Relaxed point defects in Ag3InGa2Se6 (I-4)

Each is one defect in a periodic cell, named by the atoms that it adds and removes. Nearby atoms may have rearranged, and its site needn't be the most stable one. Unless it was free, the lattice is the bulk crystal's, which may come from another functional.

Cr in place of one Ag atom (Ag23CrGa16In8Se48, charge +3, atomic moments summing to 3.4 μB), loosely relaxed in r2SCAN+rVV10:
96
Lattice="0 12.0545 0 12.0545 0 0 3.0136 3.0136 -16.8429" pbc="T T T"
Ag 9.052 3.011 -16.831
Cr 15.044 3.016 -16.817
Ga 6.046 6.052 -16.78
Ga 12.029 12.029 -16.769
Se 13.613 4.717 -15.627
Se 4.451 13.379 -15.618
Se 7.534 4.677 -15.479
Se 10.551 7.349 -15.511
Se 4.523 7.383 -15.475
Se 7.535 10.727 -15.509
Se 13.558 10.69 -15.474
Se 10.545 13.404 -15.468
Ag 5.957 2.961 -14.183
Ag 12.144 3.055 -14.191
Ga 3.05 6.021 -14.131
Ga 9.047 6.013 -14.141
Ag 6.058 9.043 -14.114
Ag 12.029 9.018 -14.11
Ga 2.979 12.048 -14.127
Ga 9.027 12.064 -14.133
Se 4.411 4.569 -12.781
Se 10.458 4.567 -12.823
Se 13.673 7.434 -12.809
Se 7.667 7.453 -12.785
Se 4.41 10.632 -12.805
Se 10.419 10.624 -12.784
Se 7.626 13.505 -12.809
Se 13.671 13.501 -12.781
In 9.037 3.018 -11.279
Ag 6.042 6.02 -11.315
Ag 12.048 6.004 -11.324
In 3.02 9.031 -11.276
Ag 12.047 12.048 -11.306
Ag 6.032 12.062 -11.312
In 3.012 3.011 -11.221
In 9.043 9.039 -11.246
Se 7.446 4.429 -9.784
Se 13.465 4.448 -9.772
Se 4.621 7.623 -9.794
Se 10.644 7.602 -9.792
Se 13.467 10.444 -9.803
Se 7.438 10.466 -9.786
Se 4.617 13.637 -9.764
Se 10.634 13.657 -9.791
Ga 6.034 3.008 -8.417
Ga 12.037 3.028 -8.427
Ag 3.033 6.031 -8.4
Ag 9.045 6.019 -8.403
Ga 6.03 9.042 -8.428
Ga 12.057 9.019 -8.44
Ag 3.013 12.015 -8.41
Ag 9.028 12.072 -8.416
Se 1.419 1.604 -7.089
Se 4.613 4.412 -7.057
Se 1.424 7.635 -7.054
Se 7.452 7.641 -7.062
Se 10.632 10.446 -7.096
Se 7.447 1.609 -7.032
Se 10.634 4.429 -7.043
Se 4.622 10.445 -7.046
In 6.031 6.031 -5.605
In 12.063 6.033 -5.578
In 12.055 12.048 -5.629
In 6.027 12.054 -5.562
Ag 3.003 3.005 -5.532
Ag 9.043 3.03 -5.498
Ag 3.032 9.032 -5.512
Ag 9.058 9.053 -5.528
Se 10.512 1.403 -4.07
Se 4.46 7.408 -4.056
Se 10.503 7.455 -4.052
Se 1.55 10.646 -4.068
Se 4.418 1.387 -4.038
Se 1.563 4.61 -4.044
Se 7.599 4.655 -4.049
Se 7.63 10.666 -4.034
Ag 6.008 3.024 -2.715
Ga 3.008 6.016 -2.722
Ga 9.056 6.053 -2.729
Ag 6.049 9.019 -2.704
Ga 2.994 12.011 -2.714
Ga 9.057 12.098 -2.723
Ag 12.109 2.95 -2.645
Ag 12.016 9.096 -2.639
Se 7.685 1.504 -1.379
Se 10.39 4.54 -1.387
Se 1.671 7.519 -1.374
Se 4.367 10.549 -1.365
Se 4.332 4.517 -1.342
Se 7.729 7.54 -1.345
Se 1.673 1.431 -1.221
Se 10.366 10.613 -1.229
Ga 9.003 3.056 -0.094
Ga 3.041 9.009 -0.067
Ag 0.008 6.022 -0.001
Ag 6.041 6.024 -0.012

Cr in place of one Ag atom (Ag23CrGa16In8Se48, charge +1, atomic moments summing to 3.4 μB), loosely relaxed in r2SCAN+rVV10:
96
Lattice="0 12.0545 0 12.0545 0 0 3.0136 3.0136 -16.8429" pbc="T T T"
Ag 3.075 8.984 -16.779
Ag 8.994 9.093 -16.786
Se 7.542 4.672 -15.504
Se 13.576 4.716 -15.494
Se 10.557 7.363 -15.541
Se 13.561 10.72 -15.538
Se 4.513 13.403 -15.499
Se 10.539 13.367 -15.498
Se 4.576 7.345 -15.372
Se 7.49 10.732 -15.376
Ga 9.094 5.985 -14.221
Ag 12.058 9.043 -14.157
Ga 2.983 12.072 -14.204
Ag 6.021 3.017 -14.102
Ag 12.056 3.011 -14.142
Ga 2.978 6.002 -14.075
Cr 6.08 9 -14.146
Ga 9.079 12.083 -14.08
Se 7.706 7.513 -12.912
Se 4.405 10.52 -12.941
Se 4.401 4.595 -12.752
Se 10.422 4.596 -12.789
Se 13.651 7.467 -12.771
Se 10.457 10.617 -12.775
Se 7.65 13.49 -12.763
Se 13.695 13.478 -12.795
Ag 6.075 6.124 -11.391
Ag 5.982 11.966 -11.396
Ag 12.046 6.009 -11.287
Ag 12.064 12.072 -11.292
In 3.016 2.996 -11.241
In 9.034 3.028 -11.244
In 3.014 9.013 -11.248
In 9.047 9.077 -11.242
Se 13.471 4.416 -9.78
Se 7.406 4.458 -9.83
Se 4.629 7.617 -9.788
Se 10.614 7.619 -9.795
Se 7.414 10.459 -9.792
Se 13.487 10.459 -9.794
Se 4.639 13.617 -9.827
Se 10.63 13.659 -9.784
Ga 6.022 3.01 -8.461
Ga 12.05 3.009 -8.425
Ag 3.005 6.034 -8.395
Ag 9.011 6.01 -8.404
Ga 6.024 9.037 -8.409
Ga 12.046 9.04 -8.448
Ag 3.022 12.079 -8.397
Ag 9.027 12.052 -8.4
Se 1.413 1.614 -7.058
Se 7.435 1.624 -7.078
Se 4.612 4.407 -7.084
Se 10.634 4.42 -7.073
Se 1.4 7.646 -7.071
Se 7.443 7.64 -7.053
Se 4.606 10.446 -7.061
Se 10.645 10.448 -7.078
In 6.032 6.008 -5.604
In 12.045 6.028 -5.602
In 6.022 12.067 -5.604
In 12.058 12.052 -5.598
Ag 3.034 3.006 -5.5
Ag 9.04 3.013 -5.509
Ag 2.993 9.055 -5.499
Ag 9.047 9.057 -5.502
Se 10.492 1.389 -4.066
Se 1.574 4.648 -4.073
Se 4.453 7.406 -4.084
Se 10.483 7.417 -4.058
Se 7.592 10.685 -4.066
Se 4.46 1.377 -4.035
Se 7.6 4.639 -4.049
Se 1.567 10.686 -4.035
Ag 6.033 3.01 -2.668
Ag 12.063 3.018 -2.695
Ga 3.017 6.031 -2.728
Ga 9.043 6.033 -2.71
Ag 6.022 9.038 -2.713
Ag 12.055 9.038 -2.678
Ga 3.016 12.057 -2.678
Ga 9.045 12.063 -2.725
Se 10.352 10.554 -1.359
Se 1.689 1.522 -1.321
Se 7.732 1.499 -1.347
Se 4.345 4.549 -1.342
Se 10.393 4.548 -1.343
Se 1.681 7.506 -1.342
Se 7.689 7.517 -1.348
Se 4.339 10.525 -1.329
Ag 12.034 0.001 -0.004
Ga 3.054 3.015 -0.002
Ga 9.065 3.02 -0.028
Ga 2.975 9.038 -0.001
Ga 9.026 9.036 -0.029
Ag 6.043 12.042 -0.008

Cr in place of one Ag atom (Ag23CrGa16In8Se48, charge -1, atomic moments summing to 3.3 μB), relaxed in r2SCAN+rVV10:
96
Lattice="0 12.0545 0 12.0545 0 0 3.0136 3.0136 -16.8429" pbc="T T T"
Ag 9.052 3.022 -16.839
Ag 3.064 9.019 -16.796
Ag 9.018 9.056 -16.799
Se 7.528 4.689 -15.495
Se 13.571 4.703 -15.498
Se 10.548 7.35 -15.507
Se 7.5 10.716 -15.457
Se 13.56 10.722 -15.517
Se 4.523 13.38 -15.502
Se 10.54 13.376 -15.496
Se 4.573 7.369 -15.435
Ga 9.045 6.016 -14.163
Ga 3.02 12.035 -14.165
Ag 6.016 3.011 -14.108
Ag 12.059 3.009 -14.128
Ga 3.011 6.026 -14.132
Cr 6.103 9.003 -14.142
Ag 12.053 9.04 -14.138
Ga 9.042 12.05 -14.133
Se 4.434 10.53 -12.88
Se 4.389 4.592 -12.773
Se 10.421 4.595 -12.789
Se 7.67 7.489 -12.819
Se 13.677 7.462 -12.786
Se 10.433 10.621 -12.783
Se 7.659 13.486 -12.78
Se 13.696 13.47 -12.797
Ag 6.034 6.071 -11.355
Ag 5.999 11.993 -11.38
In 3.011 2.997 -11.252
In 9.041 3.018 -11.253
Ag 12.052 6.022 -11.308
In 3.022 9.041 -11.263
Ag 12.054 12.064 -11.301
In 9.046 9.045 -11.25
Se 7.418 4.438 -9.813
Se 13.464 4.419 -9.785
Se 4.613 7.621 -9.783
Se 10.634 7.616 -9.78
Se 7.425 10.457 -9.793
Se 13.471 10.455 -9.788
Se 4.632 13.624 -9.815
Se 10.633 13.654 -9.776
Ga 6.023 3.003 -8.454
Ga 12.044 3.017 -8.423
Ag 2.992 6.04 -8.407
Ag 9.01 6.018 -8.412
Ga 6.021 9.041 -8.427
Ga 12.052 9.037 -8.433
Ag 9.02 12.049 -8.407
Ag 3.012 12.072 -8.412
Se 1.412 1.619 -7.062
Se 7.441 1.626 -7.067
Se 4.611 4.416 -7.091
Se 10.633 4.428 -7.066
Se 7.44 7.648 -7.058
Se 1.412 7.652 -7.052
Se 4.606 10.449 -7.066
Se 10.636 10.446 -7.073
In 6.034 6.011 -5.608
In 12.054 6.03 -5.592
In 6.029 12.06 -5.604
In 12.056 12.052 -5.602
Ag 3.019 3.031 -5.519
Ag 9.043 3.02 -5.505
Ag 9.046 9.047 -5.503
Ag 3.015 9.055 -5.492
Se 4.455 1.391 -4.068
Se 10.49 1.387 -4.064
Se 1.571 4.646 -4.056
Se 4.461 7.402 -4.073
Se 10.483 7.415 -4.053
Se 7.596 10.68 -4.06
Se 7.601 4.646 -4.049
Se 1.566 10.68 -4.049
Ag 6.024 3.011 -2.691
Ag 12.045 3.024 -2.686
Ga 3.023 6.027 -2.712
Ga 9.042 6.034 -2.698
Ag 6.027 9.036 -2.704
Ag 12.059 9.041 -2.683
Ga 3.018 12.065 -2.708
Ga 9.047 12.062 -2.715
Se 7.724 1.505 -1.353
Se 1.692 7.522 -1.352
Se 4.346 10.559 -1.352
Se 10.36 10.557 -1.351
Se 1.688 1.511 -1.35
Se 4.345 4.532 -1.344
Se 10.377 4.547 -1.331
Se 7.698 7.522 -1.342
Ga 3.019 3.015 -0.001
Ga 9.052 3.016 -0.008
Ga 3.015 9.042 -0.014
Ga 9.033 9.04 -0.012
Ag 0.006 12.051 -0.001

Cr in place of one Ag atom (Ag23CrGa16In8Se48, atomic moments summing to 3.9 μB), relaxed in r2SCAN+rVV10:
96
Lattice="0 12.0545 0 12.0545 0 0 3.0136 3.0136 -16.8429" pbc="T T T"
Ag 9.044 3.02 -16.836
Ag 3.052 9.014 -16.796
Ag 9.012 9.059 -16.795
Ag 3.012 15.061 -16.836
Se 7.53 4.697 -15.497
Se 13.571 4.709 -15.501
Se 10.549 7.352 -15.511
Se 7.497 10.72 -15.454
Se 13.563 10.729 -15.517
Se 4.523 13.381 -15.498
Se 10.541 13.376 -15.498
Se 4.569 7.366 -15.44
Ga 9.048 6.02 -14.164
Ga 3.02 12.04 -14.162
Ag 6.024 3.014 -14.108
Ag 12.059 3.013 -14.132
Ga 3.01 6.028 -14.133
Cr 6.102 8.998 -14.14
Ag 12.057 9.042 -14.142
Ga 9.042 12.055 -14.134
Se 4.431 10.531 -12.878
Se 4.39 4.592 -12.775
Se 10.42 4.594 -12.789
Se 7.676 7.487 -12.814
Se 13.677 7.463 -12.783
Se 10.431 10.62 -12.786
Se 7.66 13.487 -12.776
Se 13.697 13.476 -12.796
Ag 6.038 6.069 -11.352
Ag 5.998 11.994 -11.375
In 3.013 3.001 -11.254
In 9.039 3.021 -11.254
Ag 12.05 6.021 -11.305
In 3.018 9.044 -11.264
Ag 12.056 12.062 -11.306
In 9.045 9.05 -11.25
Se 7.419 4.437 -9.807
Se 13.467 4.419 -9.785
Se 4.612 7.624 -9.788
Se 10.633 7.621 -9.781
Se 7.427 10.458 -9.789
Se 13.47 10.454 -9.786
Se 4.63 13.63 -9.813
Se 10.636 13.657 -9.782
Ga 6.022 3.004 -8.451
Ga 12.051 3.012 -8.426
Ag 3.002 6.036 -8.402
Ag 9.014 6.019 -8.407
Ga 6.022 9.037 -8.43
Ga 12.053 9.036 -8.435
Ag 3.014 12.069 -8.406
Ag 9.027 12.054 -8.403
Se 1.413 1.615 -7.059
Se 7.437 1.621 -7.066
Se 4.614 4.414 -7.083
Se 10.639 4.424 -7.07
Se 1.409 7.644 -7.057
Se 7.436 7.643 -7.058
Se 4.611 10.446 -7.068
Se 10.642 10.447 -7.073
In 6.027 6.016 -5.605
In 12.05 6.029 -5.596
In 6.026 12.057 -5.604
In 12.055 12.053 -5.601
Ag 3.023 3.024 -5.506
Ag 9.042 3.023 -5.505
Ag 3.01 9.053 -5.498
Ag 9.045 9.051 -5.506
Se 4.461 1.387 -4.063
Se 10.49 1.388 -4.067
Se 1.57 4.65 -4.061
Se 7.596 4.647 -4.055
Se 4.459 7.407 -4.072
Se 10.483 7.415 -4.06
Se 1.565 10.68 -4.053
Se 7.594 10.679 -4.062
Ag 6.028 3.012 -2.677
Ag 12.055 3.017 -2.682
Ga 3.02 6.031 -2.715
Ga 9.042 6.034 -2.707
Ag 6.029 9.034 -2.692
Ag 12.058 9.036 -2.677
Ga 3.018 12.063 -2.71
Ga 9.046 12.062 -2.719
Se 7.725 1.499 -1.352
Se 4.342 10.556 -1.354
Se 10.359 10.557 -1.356
Se 1.69 1.503 -1.346
Se 4.341 4.535 -1.348
Se 10.375 4.543 -1.344
Se 1.69 7.519 -1.348
Se 7.703 7.516 -1.342
Ga 3.018 3.017 -0.005
Ga 9.05 3.018 -0.015
Ga 3.012 9.042 -0.012
Ga 9.033 9.04 -0.016

Cr in place of one Ag atom (Ag23CrGa16In8Se48, charge +2, atomic moments summing to 2.6 μB), loosely relaxed in r2SCAN+rVV10:
96
Lattice="0 12.0545 0 12.0545 0 0 3.0136 3.0136 -16.8429" pbc="T T T"
Ag 9.047 3.014 -16.822
Cr 15.047 3.018 -16.819
Ga 6.047 6.056 -16.781
Ga 12.031 12.027 -16.774
Se 13.617 4.719 -15.63
Se 4.451 13.372 -15.629
Se 7.531 4.684 -15.476
Se 10.556 7.345 -15.508
Se 4.525 7.384 -15.476
Se 7.534 10.73 -15.51
Se 13.558 10.694 -15.475
Se 10.547 13.398 -15.47
Ag 5.946 2.961 -14.194
Ag 12.144 3.058 -14.195
Ga 3.053 6.023 -14.136
Ga 9.05 6.014 -14.141
Ag 6.058 9.048 -14.104
Ag 12.027 9.025 -14.102
Ga 2.982 12.048 -14.133
Ga 9.026 12.066 -14.137
Se 4.406 4.568 -12.787
Se 10.454 4.564 -12.826
Se 13.678 7.433 -12.811
Se 7.671 7.451 -12.784
Se 4.407 10.639 -12.802
Se 10.409 10.628 -12.783
Se 7.625 13.511 -12.818
Se 13.676 13.503 -12.788
In 9.036 3.015 -11.282
Ag 6.036 6.016 -11.314
Ag 12.044 6.003 -11.325
In 3.018 9.033 -11.278
Ag 12.05 12.05 -11.31
Ag 6.039 12.066 -11.308
In 3.013 3.01 -11.225
In 9.04 9.04 -11.246
Se 7.445 4.421 -9.786
Se 13.465 4.442 -9.775
Se 4.623 7.631 -9.797
Se 10.645 7.609 -9.795
Se 13.467 10.443 -9.801
Se 7.438 10.464 -9.783
Se 4.616 13.64 -9.765
Se 10.633 13.658 -9.796
Ga 6.037 3.004 -8.418
Ga 12.037 3.025 -8.431
Ag 3.031 6.037 -8.405
Ag 9.04 6.024 -8.407
Ga 6.029 9.046 -8.425
Ga 12.058 9.02 -8.44
Ag 3.011 12.019 -8.401
Ag 9.029 12.076 -8.41
Se 1.412 1.606 -7.087
Se 4.616 4.414 -7.064
Se 1.421 7.634 -7.055
Se 7.448 7.641 -7.063
Se 10.637 10.445 -7.094
Se 7.444 1.608 -7.027
Se 10.634 4.427 -7.05
Se 4.623 10.445 -7.039
In 6.032 6.028 -5.606
In 12.061 6.029 -5.584
In 12.054 12.048 -5.628
In 6.029 12.052 -5.559
Ag 3.007 3.006 -5.534
Ag 9.046 3.028 -5.493
Ag 3.022 9.032 -5.504
Ag 9.054 9.051 -5.526
Se 10.514 1.398 -4.063
Se 7.601 4.658 -4.05
Se 4.46 7.401 -4.057
Se 10.505 7.45 -4.051
Se 1.546 10.653 -4.062
Se 4.419 1.383 -4.037
Se 1.561 4.609 -4.048
Se 7.632 10.667 -4.03
Ag 6.011 3.023 -2.713
Ga 3.012 6.007 -2.726
Ga 9.059 6.051 -2.729
Ag 6.047 9.018 -2.698
Ga 2.998 12.01 -2.712
Ga 9.057 12.097 -2.718
Ag 12.112 2.95 -2.638
Ag 12.011 9.097 -2.631
Se 7.688 1.501 -1.374
Se 10.388 4.536 -1.386
Se 1.678 7.513 -1.382
Se 4.366 10.55 -1.364
Se 4.333 4.514 -1.343
Se 7.735 7.535 -1.343
Se 1.682 1.432 -1.219
Se 10.365 10.615 -1.223
Ga 9.003 3.055 -0.092
Ga 3.045 9.002 -0.075
Ag 0.005 6.026 0
Ag 6.038 6.024 -0.006
